Relaxed structures: Pnma TlAgTe(001) on Pnma ScAlO3(110)

1 cell of TlAgTe(001) on 1 of ScAlO3(110), with [010] along [001]; the film is strained by +1.8% and +1.0% in the plane and −2.4% along its normal. The learned potential PET-MAD placed the film on the substrate, for up to three pairs of terminations. DFT then relaxed up to 6 Å on each side of the interface, with the rest of the substrate held and the rest of the film rigid, and the same atoms of each slab alone.

The interface (12 Ag, 18 Al, 54 O, 18 Sc, 12 Te and 12 Tl atoms), relaxed in r2SCAN+rVV10:
126
Lattice="4.9255 0 0 0 8.8816 0 0 0 56" pbc="T T F"
O 2.222 8.846 6.734
Sc 2.658 1.879 6.918
O 4.632 1.795 7.08
O 3.269 3.928 7.351
Al 4.838 3.369 8.074
Al 2.444 7.834 8.104
O 1.549 2.369 8.569
O 0.601 4.911 8.707
Sc 0.146 0.689 8.802
O 3.297 6.521 8.911
O 0.899 7.657 8.973
Sc 2.523 4.582 9.128
O 3.107 0.279 9.193
O 4.035 2.71 9.573
Al 4.898 6.27 9.882
Al 2.482 1.861 10.155
O 0.993 0.883 10.661
O 1.874 3.455 10.912
Sc 2.352 7.919 10.865
O 3.973 5.014 11.018
O 1.473 6.071 11.101
O 4.327 7.622 11.256
Sc 4.834 3.153 11.443
O 3.418 1.281 11.634
Al 2.46 4.788 12.107
Al 4.923 0.325 12.163
O 1.522 8.266 12.717
Sc 0.104 6.443 12.91
O 0.585 1.919 13.024
O 3.404 3.487 13.183
O 0.941 4.528 13.228
O 3.048 6.096 13.388
Sc 2.567 1.573 13.501
O 3.984 8.63 13.694
Al 0 3.24 14.262
Al 2.463 7.68 14.262
O 0.941 6.73 14.83
Sc 2.359 4.907 15.023
O 1.878 0.383 15.136
O 3.984 1.951 15.295
O 1.522 2.992 15.341
O 4.34 4.56 15.5
Sc 4.822 0.036 15.613
O 3.404 7.094 15.806
Al 2.463 1.703 16.374
Al 0 6.144 16.374
O 1.522 5.194 16.942
Sc 0.104 3.37 17.135
O 0.585 7.729 17.248
O 3.404 0.415 17.408
O 0.941 1.456 17.453
O 3.048 3.023 17.612
Sc 2.567 7.382 17.726
O 3.984 5.558 17.919
Al 0 0.167 18.486
Al 2.463 4.608 18.486
O 0.941 3.658 19.054
Sc 2.359 1.834 19.247
O 1.878 6.193 19.361
O 3.984 7.76 19.52
O 1.522 8.802 19.565
O 4.34 1.488 19.725
Sc 4.822 5.846 19.838
O 3.404 4.022 20.031
Al 0.003 3.08 20.597
Al 2.463 7.506 20.633
O 1.509 2.129 21.125
Sc 0.085 0.267 21.321
O 0.599 4.677 21.48
O 3.438 6.227 21.641
O 0.953 7.276 21.739
O 3.044 8.843 21.841
Sc 2.57 4.356 21.871
O 3.939 2.507 22.107
Al 2.432 1.554 22.631
Al 0.011 6.023 22.862
O 0.884 0.679 23.192
O 1.807 3.154 23.531
Sc 2.377 7.709 23.569
O 4.026 4.643 23.726
O 1.612 5.766 23.879
Sc 4.771 2.718 24
O 4.294 7.367 24.031
O 3.361 1.008 24.234
Al 2.509 4.434 24.611
Al 0.028 0.045 24.706
O 1.573 8.27 25.378
O 0.424 1.659 25.626
O 2.962 3.374 25.904
Sc 2.326 1.393 25.999
Tl 1.232 6.459 26.972
Te 3.769 8.473 27.861
Ag 3.935 3.399 27.965
Ag 1.29 0.193 29.193
Te 1.376 3.055 29.217
Tl 3.744 5.737 29.955
Tl 3.797 1.266 31.009
Te 1.304 7.5 31.541
Ag 1.296 4.284 31.733
Ag 3.765 7.316 32.951
Te 3.764 4.317 33.154
Tl 1.302 1.578 33.643
Tl 1.302 6.031 34.85
Te 3.765 8.761 35.34
Ag 3.764 2.884 35.549
Ag 1.301 0.038 36.777
Te 1.3 3.034 36.979
Tl 3.764 5.776 37.463
Tl 3.764 1.322 38.681
Te 1.3 7.474 39.165
Ag 1.302 4.471 39.369
Ag 3.765 7.316 40.597
Te 3.764 4.317 40.801
Tl 1.302 1.578 41.29
Tl 1.302 6.031 42.496
Te 3.765 8.761 42.986
Ag 3.764 2.884 43.195
Ag 1.301 8.797 44.45
Te 1.301 3.104 44.676
Tl 3.767 5.615 44.877
Tl 3.766 1.272 46.275
Te 1.3 7.692 47.038
Ag 1.306 4.699 47.091
Ag 3.762 6.493 47.681
Te 3.767 3.847 48.569
Tl 1.309 1.885 49.258

The strained slab of Pnma TlAgTe(001) alone (12 Ag, 12 Te and 12 Tl atoms), relaxed in r2SCAN+rVV10:
36
Lattice="4.9255 0 0 0 8.8816 0 0 0 35.84" pbc="T T F"
Tl 1.26 6.388 6.836
Te 3.723 8.403 7.44
Ag 3.743 2.136 8.343
Ag 1.263 0.316 8.883
Te 1.276 3.369 8.912
Tl 3.731 5.804 9.752
Tl 3.722 1.226 11.099
Te 1.262 7.658 11.334
Ag 1.261 4.247 11.559
Ag 3.724 7.389 12.8
Te 3.724 4.389 13.003
Tl 1.261 1.651 13.492
Tl 1.262 6.103 14.699
Te 3.724 8.833 15.189
Ag 3.724 2.956 15.398
Ag 1.26 0.111 16.626
Te 1.26 3.107 16.828
Tl 3.724 5.848 17.312
Tl 3.723 1.395 18.53
Te 1.26 7.546 19.014
Ag 1.261 4.543 19.218
Ag 3.724 7.389 20.446
Te 3.724 4.389 20.65
Tl 1.261 1.651 21.139
Tl 1.262 6.103 22.345
Te 3.724 8.833 22.835
Ag 3.724 2.956 23.044
Ag 1.261 8.87 24.299
Te 1.261 3.176 24.525
Tl 3.726 5.687 24.726
Tl 3.725 1.344 26.124
Ag 1.265 4.771 26.94
Te 1.259 7.765 26.887
Ag 3.722 6.566 27.53
Te 3.726 3.919 28.418
Tl 1.268 1.957 29.106

The interface (12 Ag, 18 Al, 54 O, 18 Sc, 12 Te and 12 Tl atoms), relaxed in r2SCAN+rVV10:
126
Lattice="4.9255 0 0 0 8.8816 0 0 0 57.6" pbc="T T F"
O 2.222 8.846 7.016
Sc 2.658 1.879 7.2
O 4.632 1.795 7.362
O 3.269 3.928 7.634
Al 4.838 3.369 8.356
Al 2.444 7.834 8.386
O 1.549 2.369 8.851
O 0.601 4.911 8.989
Sc 0.146 0.689 9.084
O 3.297 6.521 9.193
O 0.899 7.657 9.255
Sc 2.523 4.582 9.41
O 3.107 0.279 9.475
O 4.035 2.71 9.855
Al 4.898 6.27 10.164
Al 2.482 1.861 10.437
O 0.993 0.883 10.943
Sc 2.352 7.919 11.147
O 1.874 3.455 11.194
O 3.973 5.014 11.301
O 1.473 6.071 11.384
O 4.327 7.622 11.539
Sc 4.834 3.153 11.725
O 3.418 1.281 11.917
Al 4.923 0.325 12.445
Al 2.46 4.788 12.39
O 1.522 8.266 13
Sc 0.104 6.443 13.193
O 0.585 1.919 13.306
O 3.404 3.487 13.465
O 0.941 4.528 13.511
O 3.048 6.096 13.67
Sc 2.567 1.573 13.783
O 3.984 8.63 13.977
Al 0 3.24 14.544
Al 2.463 7.68 14.544
O 0.941 6.73 15.112
Sc 2.359 4.907 15.305
O 1.878 0.383 15.419
O 3.984 1.951 15.578
O 1.522 2.992 15.623
O 4.34 4.56 15.782
Sc 4.822 0.036 15.896
O 3.404 7.094 16.089
Al 2.463 1.703 16.657
Al 0 6.144 16.657
O 1.522 5.194 17.224
Sc 0.104 3.37 17.418
O 0.585 7.729 17.531
O 3.404 0.415 17.69
O 0.941 1.456 17.735
O 3.048 3.023 17.895
Sc 2.567 7.382 18.008
O 3.984 5.558 18.201
Al 0 0.167 18.769
Al 2.463 4.608 18.769
O 0.941 3.658 19.337
Sc 2.359 1.834 19.53
O 1.878 6.193 19.643
O 3.984 7.76 19.802
O 1.522 8.802 19.848
O 4.34 1.488 20.007
Sc 4.822 5.846 20.12
O 3.404 4.022 20.314
Al 0.001 3.079 20.877
Al 2.465 7.503 20.915
O 1.514 2.132 21.407
Sc 0.09 0.264 21.594
O 0.595 4.668 21.768
O 3.448 6.218 21.922
O 0.955 7.274 22.012
O 3.05 8.838 22.123
Sc 2.567 4.356 22.173
O 3.942 2.512 22.39
Al 2.443 1.549 22.91
Al 0.019 6.003 23.132
O 0.88 0.693 23.46
O 1.833 3.137 23.83
Sc 2.381 7.695 23.849
O 4.045 4.624 24.065
O 1.648 5.736 24.086
Sc 4.806 2.699 24.271
O 4.309 7.354 24.308
O 3.366 1.008 24.517
Al 2.502 4.421 24.935
Al 0.04 0.047 24.965
O 1.568 8.253 25.622
O 0.409 1.626 25.922
Sc 2.331 1.368 26.285
O 2.822 3.399 26.304
Tl 0.583 6.212 26.825
Te 3.517 8.303 28.226
Ag 3.35 4.24 28.442
Ag 1.068 7.75 29.587
Te 0.875 4.676 29.756
Tl 3.442 1.965 30.445
Tl 3.428 6.51 31.456
Te 0.947 0.228 32.053
Ag 0.948 3.471 32.269
Ag 3.404 0.482 33.467
Te 3.403 3.481 33.67
Tl 0.94 6.22 34.159
Tl 0.941 1.767 35.366
Te 3.404 7.919 35.856
Ag 3.403 4.914 36.065
Ag 0.94 7.76 37.293
Te 0.939 4.764 37.495
Tl 3.403 2.022 37.979
Tl 3.403 6.476 39.197
Te 0.939 0.324 39.681
Ag 0.94 3.327 39.885
Ag 3.404 0.482 41.113
Te 3.403 3.481 41.317
Tl 0.94 6.22 41.806
Tl 0.941 1.767 43.012
Te 3.404 7.919 43.502
Ag 3.403 4.914 43.711
Ag 0.94 7.892 44.919
Te 0.94 4.732 45.202
Tl 3.403 2.179 45.321
Tl 3.405 6.436 47.103
Te 0.942 0.134 47.505
Ag 0.936 3.189 47.562
Ag 3.405 1.332 48.102
Te 3.396 3.84 49.275
Tl 0.936 2.124 50.576

The strained slab of Pnma TlAgTe(001) alone (12 Ag, 12 Te and 12 Tl atoms), relaxed in r2SCAN+rVV10:
36
Lattice="4.9255 0 0 0 8.8816 0 0 0 38.4" pbc="T T F"
Tl 0.915 6.559 7.369
Te 3.378 8.389 8.672
Ag 3.379 5.828 9.716
Te 0.917 4.598 10.263
Ag 0.916 7.747 10.251
Tl 3.38 2.102 10.813
Tl 3.38 6.735 12.458
Te 0.917 0.363 12.631
Ag 0.917 3.571 12.87
Ag 3.381 0.557 14.085
Te 3.38 3.556 14.288
Tl 0.917 6.295 14.777
Tl 0.918 1.843 15.984
Te 3.381 7.994 16.474
Ag 3.38 4.989 16.683
Ag 0.916 7.835 17.911
Te 0.916 4.839 18.113
Tl 3.38 2.098 18.597
Tl 3.38 6.551 19.815
Te 0.916 0.4 20.299
Ag 0.917 3.402 20.503
Ag 3.381 0.557 21.731
Te 3.38 3.556 21.934
Tl 0.917 6.295 22.423
Tl 0.918 1.843 23.63
Te 3.381 7.994 24.12
Ag 3.38 4.989 24.329
Ag 0.917 7.968 25.537
Te 0.917 4.807 25.819
Tl 3.38 2.254 25.939
Tl 3.381 6.511 27.721
Te 0.919 0.209 28.122
Ag 0.913 3.264 28.18
Ag 3.382 1.407 28.719
Te 3.373 3.915 29.893
Tl 0.913 2.199 31.194

The interface (12 Ag, 18 Al, 54 O, 18 Sc, 12 Te and 12 Tl atoms), relaxed in r2SCAN+rVV10:
126
Lattice="4.9255 0 0 0 8.8816 0 0 0 56" pbc="T T F"
O 2.222 8.846 6.611
Sc 2.658 1.879 6.795
O 4.632 1.795 6.957
O 3.269 3.928 7.228
Al 4.838 3.369 7.95
Al 2.444 7.834 7.98
O 1.549 2.369 8.445
O 0.601 4.911 8.584
Sc 0.146 0.689 8.679
O 3.297 6.521 8.787
O 0.899 7.657 8.849
Sc 2.523 4.582 9.005
O 3.107 0.279 9.07
O 4.035 2.71 9.45
Al 4.898 6.27 9.758
Al 2.482 1.861 10.032
O 0.993 0.883 10.538
Sc 2.352 7.919 10.742
O 1.874 3.455 10.789
O 3.973 5.014 10.895
O 1.473 6.071 10.978
O 4.327 7.622 11.133
Sc 4.834 3.153 11.319
O 3.418 1.281 11.511
Al 4.923 0.325 12.04
Al 2.46 4.788 11.984
O 1.522 8.266 12.594
Sc 0.104 6.443 12.787
O 0.585 1.919 12.901
O 3.404 3.487 13.06
O 0.941 4.528 13.105
O 3.048 6.096 13.264
Sc 2.567 1.573 13.378
O 3.984 8.63 13.571
Al 0 3.24 14.139
Al 2.463 7.68 14.139
O 0.941 6.73 14.706
Sc 2.359 4.907 14.9
O 1.878 0.383 15.013
O 3.984 1.951 15.172
O 1.522 2.992 15.218
O 4.34 4.56 15.377
Sc 4.822 0.036 15.49
O 3.404 7.094 15.683
Al 2.463 1.703 16.251
Al 0 6.144 16.251
O 1.522 5.194 16.819
Sc 0.104 3.37 17.012
O 0.585 7.729 17.125
O 3.404 0.415 17.284
O 0.941 1.456 17.33
O 3.048 3.023 17.489
Sc 2.567 7.382 17.602
O 3.984 5.558 17.796
Al 0 0.167 18.363
Al 2.463 4.608 18.363
O 0.941 3.658 18.931
Sc 2.359 1.834 19.124
O 1.878 6.193 19.238
O 3.984 7.76 19.397
O 1.522 8.802 19.442
O 4.34 1.488 19.601
Sc 4.822 5.846 19.715
O 3.404 4.022 19.908
Al 0.003 3.079 20.461
Al 2.464 7.502 20.522
O 1.509 2.128 20.998
Sc 0.088 0.258 21.19
O 0.597 4.665 21.37
O 3.449 6.218 21.521
O 0.95 7.276 21.619
O 3.047 8.835 21.716
Sc 2.57 4.365 21.754
O 3.937 2.511 21.954
Al 2.45 1.547 22.487
Al 0.01 6.031 22.761
O 0.888 0.694 23.06
O 1.855 3.152 23.414
Sc 2.362 7.729 23.5
O 4.032 4.639 23.659
O 1.615 5.78 23.743
Sc 4.825 2.728 23.789
O 4.29 7.388 23.919
O 3.358 1.025 24.084
Al 2.488 4.467 24.522
Al 0.025 0.073 24.575
O 1.56 8.328 25.292
O 0.349 1.709 25.464
Sc 2.279 1.484 25.794
O 2.664 3.505 25.934
Tl 1.323 6.978 27.578
Te 3.733 0.416 28.045
Ag 3.506 3.229 28.06
Tl 1.113 2.16 29.853
Te 3.699 5.062 29.997
Ag 3.407 7.954 30.436
Ag 1.238 5.069 31.413
Te 0.989 8.176 31.793
Tl 3.54 2.049 32.318
Tl 3.537 6.506 33.439
Te 1.074 3.776 33.929
Ag 1.073 0.772 34.138
Ag 3.535 3.617 35.366
Te 3.535 0.621 35.568
Tl 1.073 6.761 36.052
Tl 1.073 2.333 37.27
Te 3.535 5.063 37.754
Ag 3.536 8.066 37.958
Ag 1.074 5.221 39.186
Te 1.073 8.22 39.39
Tl 3.536 2.077 39.879
Tl 3.537 6.506 41.085
Te 1.074 3.776 41.575
Ag 1.073 0.772 41.784
Ag 3.535 3.617 43.013
Te 3.535 0.621 43.214
Tl 1.073 6.761 43.698
Tl 1.076 2.268 44.846
Te 3.535 5.154 45.343
Ag 3.539 8.2 45.712
Ag 1.073 5.042 46.818
Te 1.075 8.102 47.121
Tl 3.537 2.501 47.325
Ag 1.074 1.392 48.611
Tl 3.551 6.24 49.021
Te 1.086 3.921 49.386

The strained slab of Pnma TlAgTe(001) alone (12 Ag, 12 Te and 12 Tl atoms), relaxed in r2SCAN+rVV10:
36
Lattice="4.9255 0 0 0 8.8816 0 0 0 35.84" pbc="T T F"
Te 3.527 0.51 7.109
Tl 1.065 7.069 7.556
Ag 3.518 3.035 7.909
Tl 1.056 1.905 9.136
Te 3.521 5.216 9.395
Ag 3.515 8.283 9.66
Ag 1.058 5.064 10.783
Te 1.054 8.165 11.143
Tl 3.517 2.137 11.635
Tl 3.515 6.524 12.791
Te 1.052 3.794 13.281
Ag 1.052 0.789 13.49
Ag 3.514 3.635 14.718
Te 3.514 0.639 14.92
Tl 1.052 6.779 15.404
Tl 1.052 2.351 16.622
Te 3.514 5.081 17.105
Ag 3.515 8.084 17.31
Ag 1.053 5.238 18.538
Te 1.052 8.238 18.741
Tl 3.515 2.095 19.23
Tl 3.515 6.524 20.437
Te 1.052 3.794 20.927
Ag 1.052 0.789 21.136
Ag 3.514 3.635 22.364
Te 3.514 0.639 22.566
Tl 1.052 6.779 23.05
Tl 1.055 2.286 24.197
Te 3.514 5.171 24.694
Ag 3.517 8.218 25.064
Ag 1.052 5.06 26.169
Te 1.054 8.12 26.472
Tl 3.516 2.519 26.676
Ag 1.053 1.409 27.962
Tl 3.53 6.258 28.372
Te 1.065 3.939 28.737
